Relaxed crystal structures

PuNiIn5 (P4/mmm), relaxed in r2SCAN:
{"group": "P4/mmm", "cell": {"a": 4.597, "c": 7.453}, "sites": [["Pu", "1a", 0, 0, 0], ["Ni", "1b", 0, 0, 0.5], ["In", "1c", 0.5, 0.5, 0], ["In", "4i", 0, 0.5, 0.3057]]}

Gd2In5 (Cmmm), relaxed in r2SCAN:
{"group": "Cmmm", "cell": {"a": 4.611, "b": 32.881, "c": 4.654}, "sites": [["Gd", "4i", 0, 0.2918, 0], ["Gd", "4i", 0, 0.4297, 0], ["In", "2a", 0, 0, 0], ["In", "2c", 0.5, 0, 0.5], ["In", "4i", 0, 0.1408, 0], ["In", "4j", 0, 0.0706, 0.5], ["In", "4j", 0, 0.2169, 0.5], ["In", "4j", 0, 0.3585, 0.5]]}

MnRh4In3 (P4/mmm), relaxed in r2SCAN:
{"group": "P4/mmm", "cell": {"a": 4.474, "c": 6.338}, "sites": [["Mn", "1a", 0, 0, 0], ["Rh", "4i", 0, 0.5, 0.2471], ["In", "1b", 0, 0, 0.5], ["In", "1c", 0.5, 0.5, 0], ["In", "1d", 0.5, 0.5, 0.5]]}

GdPt2In7 (I4/mmm), relaxed in r2SCAN:
{"group": "I4/mmm", "cell": {"a": 4.606, "c": 21.631}, "sites": [["Gd", "2a", 0, 0, 0], ["Pt", "4e", 0, 0, 0.1739], ["In", "2b", 0, 0, 0.5], ["In", "4d", 0, 0.5, 0.25], ["In", "8g", 0, 0.5, 0.1061]]}

Gd2Au3In5 (Cmc21), relaxed in r2SCAN:
{"group": "Cmc2_1", "cell": {"a": 4.545, "b": 26.88, "c": 7.482}, "sites": [["Gd", "4a", 0, 0.0211, 0], ["Gd", "4a", 0, 0.3255, 0.0452], ["Au", "4a", 0, 0.1084, 0.7508], ["Au", "4a", 0, 0.2752, 0.5465], ["Au", "4a", 0, 0.4543, 0.7797], ["In", "4a", 0, 0.0996, 0.3669], ["In", "4a", 0, 0.2065, 0.2554], ["In", "4a", 0, 0.2076, 0.8378], ["In", "4a", 0, 0.38, 0.5067], ["In", "4a", 0, 0.4477, 0.1638]]}

MnRh4In3 (Im-3m), relaxed in r2SCAN:
{"group": "Im-3m", "cell": {"a": 6.334}, "sites": [["Mn", "2a", 0, 0, 0], ["In", "6b", 0, 0.5, 0.5], ["Rh", "8c", 0.25, 0.25, 0.25]]}
